Relaxed structures from a DFT study of W on Hf's site in HfZrO4 (P-1)

They can include metastable forms and reference structures, such as a clean host or a free molecule. Learned potentials proposed many of the starting structures, and made any amorphous part.

A periodic cell (Hf11O48WZr12, charge +2), relaxed in r2SCAN:
72
Lattice="-6.0065 5.1987 -5.2178 -6.0416 -5.2094 -5.2139 -3.3502 0.0228 10.493" pbc="T T T"
O -8.545 -0.861 -7.05
Zr -10.283 0.192 -6.689
Hf -7.376 -2.363 -6.314
Hf -7.351 2.792 -6.309
O -9.076 1.717 -6.033
O -10.919 -1.285 -5.306
O -11.4 1.263 -5.092
O -6.247 1.26 -5.115
O -6.181 -3.869 -5.011
O -8.116 -1.72 -4.439
O -8.105 3.449 -4.413
Hf -9.827 -2.814 -4.096
Hf -9.82 2.383 -4.128
Zr -12.052 -0.229 -3.663
Zr -6.92 -0.22 -3.715
O -8.644 0.867 -3.422
O -5.256 -1.471 -2.837
O -10.461 -1.356 -2.686
O -5.315 3.849 -2.711
O -5.788 -3.82 -2.527
O -5.803 1.332 -2.483
O -10.95 1.363 -2.463
O -7.577 -0.87 -1.796
O -2.508 -0.891 -1.805
O -7.624 4.324 -1.77
O -12.764 -0.852 -1.731
Zr -14.5 0.195 -1.466
Zr -9.35 0.222 -1.499
Zr -4.207 0.242 -1.494
Hf -6.454 2.801 -1.059
Hf -6.485 -2.401 -1.044
O -8.182 -3.478 -0.753
O -8.183 1.744 -0.771
O -3.011 1.723 -0.782
O -10.008 -1.266 -0.066
O -4.905 -1.278 -0.134
O -10.525 1.29 0.146
O -5.347 1.293 0.144
O -7.214 -1.734 0.835
O -7.216 3.478 0.831
O -12.363 -1.688 0.855
Hf -8.926 -2.813 1.141
Hf -8.928 2.393 1.127
Zr -11.104 -0.224 1.541
Zr -6.02 -0.209 1.541
Zr -0.921 -0.249 1.545
O -7.755 0.886 1.838
O -2.607 0.896 1.831
O -12.946 0.998 1.782
O -7.755 -4.298 1.878
O -4.438 -1.353 2.513
O -9.579 -1.348 2.544
O -9.549 3.862 2.542
O -10.092 -3.857 2.81
O -10.073 1.363 2.759
O -4.923 1.363 2.767
O -6.738 -0.871 3.479
Zr -3.357 0.229 3.739
Zr -8.451 0.24 3.75
Hf -5.568 -2.39 4.139
Hf -5.55 2.829 4.179
O -7.358 -3.393 4.538
O -7.276 1.767 4.466
O -9.086 -1.321 5.174
O -4.104 -1.272 5.165
O -9.148 3.956 5.164
O -4.462 1.304 5.394
O -6.478 -1.773 6.114
W -8.035 -2.824 6.372
Hf -8.03 2.412 6.356
Zr -5.131 -0.177 6.812
O -6.856 0.896 7.063

A periodic cell (Hf11O48WZr12, atomic moments summing to 1.9 μB), relaxed in r2SCAN:
72
Lattice="-6.0065 5.1987 -5.2178 -6.0416 -5.2094 -5.2139 -3.3502 0.0228 10.493" pbc="T T T"
O -8.531 -0.874 -7.013
Zr -10.249 0.232 -6.737
Hf -7.361 -2.398 -6.304
Hf -7.343 2.805 -6.301
O -9.057 1.736 -6.004
O -10.925 -1.278 -5.318
O -6.294 -3.922 -5.112
O -11.386 1.279 -5.093
O -6.25 1.26 -5.102
O -8.119 -1.732 -4.418
O -8.088 3.46 -4.398
Hf -9.831 -2.815 -4.119
Hf -9.803 2.383 -4.111
Zr -12.049 -0.22 -3.674
Zr -6.901 -0.249 -3.693
O -8.64 0.873 -3.399
O -10.465 -1.353 -2.701
O -5.3 -1.359 -2.71
O -5.315 3.849 -2.722
O -5.83 -3.823 -2.528
O -10.956 1.36 -2.454
O -5.818 1.355 -2.478
O -12.769 -0.87 -1.751
O -7.628 -0.884 -1.78
O -2.491 -0.869 -1.784
O -7.615 4.335 -1.775
Zr -14.506 0.222 -1.462
Zr -9.359 0.225 -1.488
Zr -4.234 0.216 -1.503
Hf -6.459 -2.385 -1.061
Hf -6.447 2.822 -1.067
O -8.177 -3.47 -0.767
O -8.171 1.743 -0.771
O -3.042 1.743 -0.803
O -10.028 -1.271 -0.08
O -4.895 -1.275 -0.088
O -5.363 1.283 0.138
O -10.492 1.286 0.156
O -7.223 -1.724 0.828
O -7.211 3.484 0.831
O -12.349 -1.74 0.857
Hf -8.943 -2.805 1.125
Hf -8.919 2.391 1.129
Zr -6.02 -0.22 1.548
Zr -0.887 -0.214 1.52
Zr -11.176 -0.201 1.561
O -12.89 0.893 1.846
O -7.746 0.888 1.84
O -2.625 0.884 1.812
O -7.755 -4.292 1.863
O -4.435 -1.354 2.527
O -9.575 -1.347 2.545
O -9.548 3.86 2.538
O -10.085 -3.843 2.773
O -10.054 1.368 2.778
O -4.928 1.362 2.759
O -6.748 -0.885 3.466
Zr -3.342 0.233 3.731
Zr -8.471 0.229 3.754
Hf -5.578 -2.386 4.187
Hf -5.56 2.826 4.173
O -7.314 -3.462 4.53
O -7.28 1.75 4.46
O -4.039 -1.275 5.147
O -9.119 -1.279 5.172
O -9.123 3.94 5.159
O -4.464 1.287 5.372
O -6.376 -1.736 6.098
W -8.081 -2.802 6.336
Hf -8.031 2.402 6.36
Zr -5.15 -0.214 6.785
O -6.865 0.896 7.07

A periodic cell (Hf11O48WZr12, charge -2), relaxed in r2SCAN:
72
Lattice="-6.0065 5.1987 -5.2178 -6.0416 -5.2094 -5.2139 -3.3502 0.0228 10.493" pbc="T T T"
O -8.542 -0.847 -7.02
Zr -10.245 0.277 -6.745
Hf -7.377 -2.38 -6.324
Hf -7.338 2.83 -6.282
O -9.046 1.764 -5.98
O -10.963 -1.253 -5.323
O -6.468 -3.893 -5.201
O -11.369 1.305 -5.054
O -6.247 1.265 -5.102
O -8.182 -1.704 -4.473
O -8.063 3.471 -4.379
Hf -9.835 -2.803 -4.151
W -4.859 -2.856 -4.148
Hf -9.762 2.385 -4.079
Zr -6.823 -0.347 -3.682
Zr -12.06 -0.208 -3.667
O -8.632 0.848 -3.39
O -10.484 -1.355 -2.712
O -5.302 3.856 -2.715
O -5.206 -1.346 -2.61
O -5.844 1.376 -2.484
O -5.919 -3.876 -2.44
O -10.963 1.357 -2.431
O -7.641 -0.933 -1.789
O -2.477 -0.836 -1.763
O -7.643 4.322 -1.783
O -12.781 -0.86 -1.748
Zr -9.354 0.22 -1.501
Zr -4.27 0.215 -1.504
Zr -14.536 0.253 -1.451
Hf -6.456 2.843 -1.082
Hf -6.448 -2.389 -1.035
O -8.172 1.732 -0.765
O -3.097 1.79 -0.848
O -8.18 -3.484 -0.748
O -10.036 -1.277 -0.099
O -4.895 -1.264 -0.035
O -5.394 1.286 0.138
O -10.498 1.287 0.154
O -7.246 -1.712 0.833
O -7.233 3.5 0.829
O -12.346 -1.763 0.859
Hf -8.976 -2.807 1.12
Hf -8.935 2.392 1.129
Zr -0.83 -0.143 1.514
Zr -11.219 -0.177 1.572
Zr -6.026 -0.221 1.563
O -7.754 0.9 1.838
O -2.643 0.907 1.812
O -7.761 -4.277 1.862
O -12.898 0.878 1.861
O -4.444 -1.357 2.548
O -9.581 -1.338 2.532
O -9.553 3.861 2.538
O -10.108 -3.827 2.726
O -10.063 1.384 2.782
O -4.947 1.361 2.757
O -6.761 -0.878 3.466
Zr -3.348 0.233 3.72
Zr -8.502 0.238 3.759
Hf -5.626 -2.39 4.225
Hf -5.577 2.83 4.168
O -7.378 -3.439 4.512
O -7.289 1.759 4.451
O -9.108 -1.252 5.136
O -4.051 -1.28 5.149
O -9.104 3.936 5.157
O -4.483 1.276 5.353
O -6.401 -1.754 6.108
Hf -8.05 2.409 6.363
Zr -5.188 -0.242 6.781
O -6.906 0.876 7.047

A periodic cell (Hf11O48WZr12, charge -1, atomic moments summing to 1 μB), relaxed in r2SCAN:
72
Lattice="-6.0065 5.1987 -5.2178 -6.0416 -5.2094 -5.2139 -3.3502 0.0228 10.493" pbc="T T T"
O -8.517 -0.857 -7.003
Zr -10.228 0.241 -6.73
Hf -7.35 -2.396 -6.316
Hf -7.33 2.817 -6.296
O -9.044 1.752 -5.992
O -10.927 -1.271 -5.316
O -6.416 -3.908 -5.177
O -11.367 1.289 -5.074
O -6.24 1.259 -5.097
O -8.125 -1.722 -4.429
O -8.062 3.47 -4.389
Hf -9.823 -2.814 -4.132
Hf -9.773 2.391 -4.1
Zr -6.875 -0.273 -3.696
Zr -12.046 -0.212 -3.666
O -8.626 0.87 -3.395
O -10.461 -1.352 -2.706
O -5.292 -1.363 -2.695
O -5.284 3.852 -2.719
O -5.831 -3.836 -2.492
O -5.818 1.362 -2.479
O -10.944 1.363 -2.444
O -7.63 -0.9 -1.784
O -2.479 -0.86 -1.779
O -7.604 4.335 -1.78
O -12.759 -0.858 -1.74
Zr -9.35 0.224 -1.488
Zr -4.235 0.211 -1.513
Zr -14.517 0.238 -1.447
Hf -6.442 -2.384 -1.057
Hf -6.439 2.831 -1.072
O -8.161 -3.477 -0.762
O -8.158 1.739 -0.77
O -3.07 1.77 -0.831
O -10.017 -1.277 -0.089
O -4.883 -1.271 -0.077
O -5.365 1.28 0.137
O -10.48 1.284 0.155
O -7.219 -1.719 0.829
O -7.205 3.487 0.834
O -12.327 -1.759 0.864
Hf -8.946 -2.81 1.122
Hf -8.913 2.39 1.132
Zr -0.828 -0.178 1.512
Zr -11.176 -0.194 1.574
Zr -6.013 -0.222 1.551
O -7.735 0.89 1.839
O -2.609 0.9 1.81
O -7.746 -4.286 1.863
O -12.848 0.886 1.871
O -4.426 -1.351 2.532
O -9.557 -1.347 2.543
O -9.536 3.857 2.541
O -10.086 -3.834 2.742
O -10.032 1.373 2.788
O -4.92 1.364 2.753
O -6.737 -0.881 3.467
Zr -3.326 0.235 3.72
Zr -8.47 0.226 3.762
Hf -5.575 -2.383 4.205
Hf -5.554 2.828 4.171
O -7.336 -3.436 4.502
O -7.273 1.756 4.454
O -4.014 -1.279 5.14
O -9.112 -1.267 5.163
O -9.106 3.925 5.157
O -4.457 1.278 5.355
O -6.35 -1.762 6.106
W -8.107 -2.861 6.312
Hf -8.021 2.404 6.362
Zr -5.155 -0.236 6.774
O -6.879 0.875 7.051

A periodic cell (Hf11O48WZr12, charge +1, atomic moments summing to 0.9 μB), relaxed in r2SCAN:
72
Lattice="-6.0065 5.1987 -5.2178 -6.0416 -5.2094 -5.2139 -3.3502 0.0228 10.493" pbc="T T T"
O -8.536 -0.875 -7.034
Zr -10.266 0.2 -6.699
Hf -7.363 -2.386 -6.305
Hf -7.342 2.792 -6.302
O -9.06 1.719 -6.016
O -10.919 -1.293 -5.311
O -6.211 -3.896 -5.06
O -6.239 1.25 -5.105
O -11.387 1.263 -5.089
O -8.117 -1.732 -4.429
O -8.093 3.45 -4.403
Hf -9.825 -2.824 -4.106
Hf -9.805 2.373 -4.113
Zr -6.89 -0.259 -3.703
Zr -12.046 -0.232 -3.665
O -8.629 0.862 -3.409
O -5.241 -1.408 -2.771
O -10.459 -1.361 -2.691
O -5.313 3.844 -2.714
O -5.796 -3.825 -2.529
O -5.809 1.337 -2.482
O -10.947 1.357 -2.456
O -7.595 -0.888 -1.788
O -2.492 -0.888 -1.793
O -7.616 4.324 -1.771
O -12.762 -0.865 -1.74
Zr -14.503 0.2 -1.469
Zr -9.348 0.218 -1.497
Zr -4.218 0.22 -1.503
Hf -6.458 -2.397 -1.06
Hf -6.446 2.803 -1.065
O -8.17 -3.479 -0.759
O -8.173 1.737 -0.768
O -3.015 1.719 -0.781
O -10.015 -1.272 -0.071
O -4.893 -1.286 -0.108
O -5.351 1.28 0.14
O -10.507 1.287 0.154
O -12.362 -1.701 0.849
O -7.213 -1.735 0.828
O -7.21 3.475 0.829
Hf -8.927 -2.814 1.133
Hf -8.919 2.385 1.131
Zr -11.13 -0.222 1.549
Zr -6.014 -0.223 1.544
Zr -0.902 -0.236 1.535
O -12.937 0.948 1.819
O -7.746 0.882 1.841
O -2.609 0.885 1.826
O -7.749 -4.299 1.871
O -4.431 -1.359 2.522
O -9.576 -1.349 2.541
O -9.545 3.854 2.541
O -10.082 -3.852 2.795
O -10.065 1.36 2.77
O -4.921 1.357 2.763
O -6.74 -0.886 3.469
Zr -3.345 0.229 3.738
Zr -8.458 0.228 3.752
Hf -5.565 -2.386 4.164
Hf -5.55 2.823 4.174
O -7.337 -3.423 4.539
O -7.271 1.751 4.468
O -9.098 -1.31 5.168
O -4.066 -1.277 5.158
O -9.134 3.946 5.162
O -4.459 1.294 5.385
O -6.442 -1.722 6.096
W -8.032 -2.835 6.353
Hf -8.029 2.403 6.362
Zr -5.143 -0.2 6.801
O -6.843 0.919 7.08

A periodic cell (Hf23O96WZr24, charge +2), relaxed in r2SCAN:
144
Lattice="4.2063 -10.4216 -5.2528 -4.2767 -10.3946 5.2606 -6.9153 -0.0147 -10.4522" pbc="T T T"
Zr -3.636 -10.683 -14.169
O -2.459 -9.044 -13.017
O -4.316 -11.294 -12.26
O -4.242 -6.09 -12.285
Zr -0.944 -10.231 -11.961
Hf -3.164 -12.829 -11.549
Hf -3.165 -7.628 -11.533
O -4.882 -13.891 -11.273
O -4.859 -8.696 -11.265
O -6.725 -11.718 -10.571
O -1.595 -11.698 -10.585
O -6.692 -6.497 -10.576
O -6.714 -1.269 -10.574
O -6.688 -16.971 -10.549
O -2.066 -9.157 -10.368
O -7.12 -19.494 -10.239
O -3.915 -12.179 -9.65
O -3.9 -6.964 -9.661
O -4.085 -17.423 -9.612
W -5.638 -18.47 -9.353
Hf -5.639 -13.245 -9.379
Hf -5.624 -8.036 -9.368
Hf -0.487 -8.036 -9.396
Hf -5.596 -2.825 -9.374
Zr -7.88 -15.844 -8.952
Zr -2.708 -5.435 -8.955
Zr -2.724 -15.819 -8.916
Zr -7.852 -10.651 -8.934
Zr -2.728 -10.654 -8.936
Zr -7.827 -5.431 -8.936
O -4.468 -14.776 -8.675
O -4.463 -9.555 -8.66
O 0.682 -9.54 -8.682
O -4.431 -4.328 -8.663
O -6.211 -17.096 -8.071
O -1.14 -11.794 -7.968
O -1.131 -6.574 -7.991
O -6.222 -1.349 -7.957
O -6.279 -11.792 -7.95
O -6.248 -6.575 -7.947
O -6.755 -14.3 -7.72
O -1.657 -14.295 -7.747
O -6.772 -9.057 -7.711
O -1.628 -9.07 -7.743
O -6.735 -3.85 -7.721
O 1.689 -11.313 -7.058
O -3.458 -16.51 -7.036
O -8.569 -11.273 -6.999
O -3.446 -11.297 -7.021
O -8.548 -6.095 -6.995
O -3.439 -6.089 -7.033
Zr -0.037 -10.203 -6.765
Zr -5.159 -15.381 -6.731
Zr -5.17 -10.197 -6.745
Zr -5.157 -4.984 -6.746
Hf -2.288 -18.022 -6.312
Hf -7.401 -12.81 -6.305
Hf -2.259 -12.804 -6.318
Hf -7.379 -7.607 -6.331
Hf -2.264 -7.603 -6.33
O -4.017 -19.102 -6.045
O -9.116 -13.873 -6.014
O -3.987 -13.888 -6.033
O -4.001 -8.667 -6.033
O 1.189 -8.711 -6.038
O -3.964 -3.463 -6.043
O -9.164 -8.621 -5.937
O -5.865 -16.893 -5.373
O -0.699 -11.697 -5.351
O -0.689 -6.499 -5.362
O -0.717 -16.905 -5.346
O -5.83 -11.691 -5.324
O -5.918 -6.492 -5.307
O -6.312 -14.325 -5.099
O -1.182 -14.345 -5.13
O -6.332 -9.13 -5.097
O -1.161 -9.135 -5.129
O -6.272 -3.927 -5.098
O -1.155 -3.93 -5.131
O 2.133 -6.949 -4.462
O -3.051 -17.357 -4.43
O -3.022 -12.157 -4.427
O 2.108 -12.167 -4.437
O -8.174 -12.1 -4.416
O -3.024 -6.941 -4.432
O -3 -1.724 -4.449
Hf 0.381 -13.237 -4.15
Hf 0.405 -8.03 -4.157
Hf -4.731 -13.235 -4.124
Hf -4.726 -8.026 -4.127
Hf -4.699 -2.82 -4.136
Zr -1.847 -15.84 -3.718
Zr -6.909 -10.654 -3.711
Zr -1.829 -10.636 -3.716
Zr -1.808 -5.434 -3.72
O -8.75 -9.42 -3.476
O -3.578 -14.748 -3.427
O 1.564 -14.748 -3.441
O -3.567 -9.536 -3.425
O 1.595 -9.527 -3.434
O -3.538 -4.326 -3.425
O -0.262 -16.972 -2.727
O -5.386 -11.761 -2.725
O -0.24 -11.767 -2.737
O -5.361 -6.568 -2.715
O -0.21 -6.564 -2.743
O -0.756 -19.476 -2.457
O -5.883 -14.252 -2.482
O -0.747 -14.263 -2.51
O -5.879 -9.063 -2.483
O -0.726 -9.057 -2.507
O -0.695 -3.855 -2.508
O -2.568 -16.497 -1.795
O -7.705 -11.259 -1.82
O -2.55 -11.289 -1.796
O -2.524 -6.088 -1.8
Zr -4.307 -15.389 -1.505
Zr 0.849 -15.398 -1.536
Zr -4.267 -10.181 -1.495
Zr 0.84 -10.195 -1.524
Zr -4.249 -4.992 -1.504
Zr 0.885 -4.986 -1.536
Hf -1.413 -17.989 -1.096
Hf -6.523 -12.788 -1.07
Hf -1.387 -12.806 -1.095
Hf -1.355 -7.593 -1.088
Hf -1.351 -2.401 -1.094
O -3.103 -13.879 -0.799
O -3.073 -8.672 -0.785
O -3.063 -3.473 -0.795
O -4.949 -11.683 -0.101
O -0.287 -14.365 0.098
O -5.396 -9.119 0.149
O -0.266 -9.138 0.113
O -0.241 -3.921 0.107
O -2.133 -12.145 0.814
O -2.103 -6.936 0.814
Hf -3.854 -13.22 1.095
Hf -3.822 -8.006 1.11
Zr -6.075 -10.62 1.545
O -2.672 -14.74 1.799
O -2.648 -9.506 1.841
O -4.477 -11.752 2.519
Zr -3.386 -10.208 3.714

A periodic cell (Hf23O96WZr24, atomic moments summing to 1.9 μB), relaxed in r2SCAN:
144
Lattice="4.2063 -10.4216 -5.2528 -4.2767 -10.3946 5.2606 -6.9153 -0.0147 -10.4522" pbc="T T T"
Zr -3.599 -10.653 -14.186
O -2.498 -9.046 -13.025
O -4.316 -11.292 -12.26
O -4.299 -6.103 -12.266
Zr -0.914 -10.191 -12.012
Hf -3.154 -12.812 -11.553
Hf -3.132 -7.61 -11.562
O -4.876 -13.89 -11.266
O -4.854 -8.685 -11.271
O -6.72 -11.704 -10.565
O -1.587 -11.703 -10.589
O -6.7 -6.498 -10.567
O -6.686 -1.293 -10.569
O -6.713 -16.922 -10.55
O -2.055 -9.145 -10.375
O -3.91 -12.162 -9.655
O -3.89 -6.957 -9.66
O -3.974 -17.377 -9.628
W -5.674 -18.446 -9.387
Hf -5.631 -13.238 -9.364
Hf -5.609 -8.031 -9.367
Hf -0.479 -8.037 -9.388
Hf -5.593 -2.831 -9.366
Zr -2.714 -10.645 -8.951
Zr -7.849 -15.867 -8.923
Zr -2.746 -15.855 -8.936
Zr -7.844 -10.64 -8.92
Zr -7.826 -5.441 -8.924
Zr -2.697 -5.441 -8.944
O -4.461 -14.742 -8.653
O 0.687 -9.553 -8.681
O -4.448 -9.547 -8.661
O -4.43 -4.347 -8.659
O -1.132 -11.779 -7.971
O -1.114 -6.575 -7.969
O -6.227 -1.364 -7.957
O -6.252 -16.985 -7.944
O -6.264 -11.775 -7.95
O -6.244 -6.573 -7.946
O -6.766 -14.268 -7.711
O -1.637 -14.271 -7.734
O -6.758 -9.057 -7.704
O -1.62 -9.065 -7.742
O -6.732 -3.857 -7.713
O -3.443 -16.488 -7.012
O -8.566 -11.287 -6.998
O -3.434 -11.292 -7.026
O 1.7 -11.299 -7.042
O -8.554 -6.102 -7.001
O -3.422 -6.091 -7.022
Zr -0.033 -10.201 -6.761
Zr -5.182 -15.402 -6.735
Zr -5.164 -10.195 -6.738
Zr -5.152 -4.992 -6.737
Hf -2.282 -18.012 -6.313
Hf -7.398 -12.806 -6.296
Hf -2.269 -12.808 -6.318
Hf -7.384 -7.605 -6.285
Hf -2.251 -7.604 -6.32
O 1.162 -8.681 -6.056
O -3.996 -19.084 -6.018
O -9.12 -13.878 -6.007
O -3.989 -13.877 -6.027
O -3.973 -8.676 -6.029
O -3.954 -3.473 -6.034
O -9.114 -8.682 -5.943
O -0.683 -6.494 -5.35
O -5.849 -16.896 -5.323
O -0.712 -16.901 -5.343
O -5.831 -11.69 -5.33
O -0.696 -11.698 -5.349
O -5.845 -6.496 -5.323
O -6.31 -14.339 -5.094
O -1.175 -14.342 -5.116
O -6.292 -9.131 -5.097
O -1.159 -9.139 -5.121
O -6.274 -3.933 -5.099
O -1.138 -3.934 -5.118
O -3.035 -17.358 -4.41
O -8.149 -12.16 -4.394
O -3.019 -12.152 -4.417
O 2.118 -12.161 -4.436
O 2.126 -6.951 -4.448
O -3.005 -6.949 -4.42
O -2.984 -1.746 -4.421
Hf 0.412 -8.029 -4.153
Hf -4.741 -13.224 -4.126
Hf 0.398 -13.233 -4.148
Hf -4.721 -8.026 -4.125
Hf -4.706 -2.82 -4.134
Zr -1.842 -15.838 -3.705
Zr -6.97 -10.621 -3.69
Zr -1.82 -10.638 -3.708
Zr -1.806 -5.433 -3.71
O -3.573 -14.739 -3.421
O 1.568 -14.746 -3.437
O -8.685 -9.524 -3.404
O -3.55 -9.537 -3.421
O 1.58 -9.542 -3.448
O -3.536 -4.332 -3.425
O -0.256 -16.972 -2.725
O -5.372 -11.766 -2.709
O -0.234 -11.771 -2.733
O -5.352 -6.563 -2.713
O -0.219 -6.567 -2.736
O -0.761 -19.467 -2.493
O -5.878 -14.256 -2.474
O -0.739 -14.261 -2.495
O -5.85 -9.051 -2.473
O -0.724 -9.057 -2.497
O -0.704 -3.854 -2.501
O -2.56 -16.483 -1.784
O -7.679 -11.276 -1.767
O -2.541 -11.287 -1.788
O -2.526 -6.082 -1.789
Zr -4.291 -15.388 -1.499
Zr 0.847 -15.395 -1.519
Zr -4.272 -10.189 -1.5
Zr 0.863 -10.187 -1.524
Zr -4.258 -4.983 -1.505
Zr 0.881 -4.985 -1.529
Hf -1.393 -18.002 -1.078
Hf -6.508 -12.793 -1.06
Hf -1.373 -12.799 -1.081
Hf -1.357 -7.595 -1.082
Hf -1.342 -2.394 -1.084
O -3.094 -13.87 -0.79
O -3.073 -8.673 -0.786
O -3.06 -3.466 -0.795
O -4.938 -11.685 -0.09
O -0.318 -19.526 0.114
O -0.281 -14.344 0.118
O -5.395 -9.126 0.142
O -0.261 -9.129 0.12
O -0.248 -3.927 0.116
O -2.124 -12.14 0.821
O -2.107 -6.939 0.817
Hf -3.841 -13.223 1.111
Hf -3.828 -8.012 1.111
Zr -6.064 -10.625 1.55
O -2.669 -14.733 1.816
O -2.647 -9.509 1.84
O -4.476 -11.757 2.528
Zr -3.388 -10.184 3.74

A periodic cell (Hf23O96WZr24, charge -2), relaxed in r2SCAN:
144
Lattice="4.2063 -10.4216 -5.2528 -4.2767 -10.3946 5.2606 -6.9153 -0.0147 -10.4522" pbc="T T T"
Zr -3.527 -10.591 -14.197
O -2.581 -9.106 -12.946
O -4.319 -11.302 -12.269
O -4.304 -6.152 -12.284
Zr -0.896 -10.154 -12.024
Hf -3.148 -12.791 -11.56
Hf -3.106 -7.612 -11.552
O -4.861 -13.881 -11.26
O -4.844 -8.687 -11.247
O -6.701 -16.889 -10.583
O -6.713 -11.689 -10.564
O -1.578 -11.693 -10.582
O -6.693 -6.498 -10.569
O -6.653 -1.312 -10.569
O -2.03 -9.129 -10.348
O -3.904 -12.147 -9.653
O -3.89 -6.948 -9.653
O -3.983 -17.384 -9.621
W -5.786 -18.484 -9.379
Hf -5.63 -13.233 -9.361
Hf -5.609 -8.023 -9.36
Hf -0.463 -8.028 -9.372
Hf -5.587 -2.823 -9.362
Zr -7.766 -15.955 -8.914
Zr -2.773 -15.883 -8.941
Zr -7.844 -10.629 -8.913
Zr -2.706 -10.637 -8.949
Zr -7.82 -5.436 -8.925
Zr -2.691 -5.438 -8.932
O -4.46 -14.729 -8.651
O 0.69 -9.561 -8.686
O -4.442 -9.533 -8.65
O -4.428 -4.348 -8.65
O -6.253 -11.756 -7.951
O -1.129 -11.77 -7.971
O -1.108 -6.57 -7.95
O -6.155 -16.952 -7.852
O -6.244 -6.564 -7.945
O -6.198 -1.366 -7.947
O -1.626 -14.255 -7.734
O -6.761 -14.243 -7.71
O -6.759 -9.05 -7.695
O -1.615 -9.057 -7.733
O -6.731 -3.852 -7.712
O -3.416 -16.461 -6.993
O -8.562 -11.285 -6.994
O -3.426 -11.278 -7.022
O 1.705 -11.291 -7.044
O -8.554 -6.091 -7.009
O -3.424 -6.093 -7.015
Zr -0.026 -10.191 -6.76
Zr -5.197 -15.401 -6.731
Zr -5.168 -10.187 -6.73
Zr -5.16 -4.991 -6.732
Hf -2.273 -17.997 -6.315
Hf -7.393 -12.796 -6.296
Hf -2.267 -12.801 -6.315
Hf -2.248 -7.599 -6.31
Hf -7.426 -7.603 -6.249
O 1.119 -8.64 -6.098
O -3.971 -19.068 -5.993
O -9.099 -13.893 -6.001
O -3.978 -13.859 -6.021
O -9.16 -8.665 -5.959
O -3.969 -8.673 -6.021
O -3.947 -3.477 -6.029
O -0.704 -16.891 -5.351
O -0.703 -6.476 -5.35
O -5.831 -16.89 -5.276
O -5.822 -11.686 -5.332
O -0.687 -11.687 -5.347
O -5.839 -6.498 -5.325
O -6.306 -14.336 -5.085
O -1.161 -14.326 -5.119
O -6.293 -9.131 -5.093
O -1.166 -9.133 -5.114
O -6.272 -3.936 -5.098
O -1.125 -3.927 -5.107
O 2.073 -6.908 -4.512
O -3.018 -17.351 -4.401
O -8.135 -12.173 -4.39
O -3.011 -12.139 -4.412
O 2.141 -12.147 -4.443
O -3.007 -6.944 -4.411
O -2.978 -1.753 -4.411
Hf 0.43 -13.211 -4.152
Hf 0.427 -8.018 -4.168
Hf -4.741 -13.209 -4.128
Hf -4.725 -8.025 -4.121
Hf -4.712 -2.817 -4.136
Zr -1.835 -15.819 -3.711
Zr -6.99 -10.608 -3.666
Zr -1.809 -10.63 -3.701
Zr -1.8 -5.428 -3.705
O -3.573 -14.721 -3.425
O 1.576 -14.734 -3.44
O -8.66 -9.542 -3.375
O -3.544 -9.533 -3.42
O 1.582 -9.516 -3.447
O -3.529 -4.326 -3.426
O -0.257 -16.96 -2.743
O -5.353 -11.768 -2.697
O -0.225 -11.765 -2.733
O -5.34 -6.556 -2.717
O -0.222 -6.569 -2.736
O -0.768 -19.454 -2.534
O -5.877 -14.254 -2.464
O -0.739 -14.248 -2.499
O -0.726 -9.055 -2.49
O -5.835 -9.041 -2.468
O -0.692 -3.857 -2.494
O -2.572 -16.457 -1.815
O -2.529 -11.282 -1.781
O -2.525 -6.078 -1.787
O -7.658 -11.279 -1.742
Zr -4.283 -15.379 -1.496
Zr 0.842 -15.381 -1.509
Zr -4.27 -10.19 -1.5
Zr 0.889 -10.177 -1.535
Zr -4.259 -4.969 -1.511
Zr 0.909 -4.988 -1.547
Hf -1.39 -17.98 -1.092
Hf -1.356 -12.796 -1.072
Hf -1.349 -7.591 -1.082
Hf -1.324 -2.378 -1.073
Hf -6.498 -12.789 -1.048
O -3.085 -13.86 -0.787
O -3.067 -8.669 -0.787
O -3.048 -3.458 -0.8
O -4.928 -11.68 -0.081
O -0.488 -19.502 0.022
O -0.267 -14.328 0.123
O -5.388 -9.123 0.132
O -0.259 -9.119 0.125
O -0.235 -3.929 0.115
O -2.116 -12.134 0.827
O -2.104 -6.932 0.815
Hf -3.813 -13.241 1.127
Hf -3.828 -8.012 1.109
Zr -6.05 -10.625 1.55
O -2.647 -14.749 1.817
O -2.646 -9.503 1.837
O -4.472 -11.762 2.53
Zr -3.398 -10.16 3.765
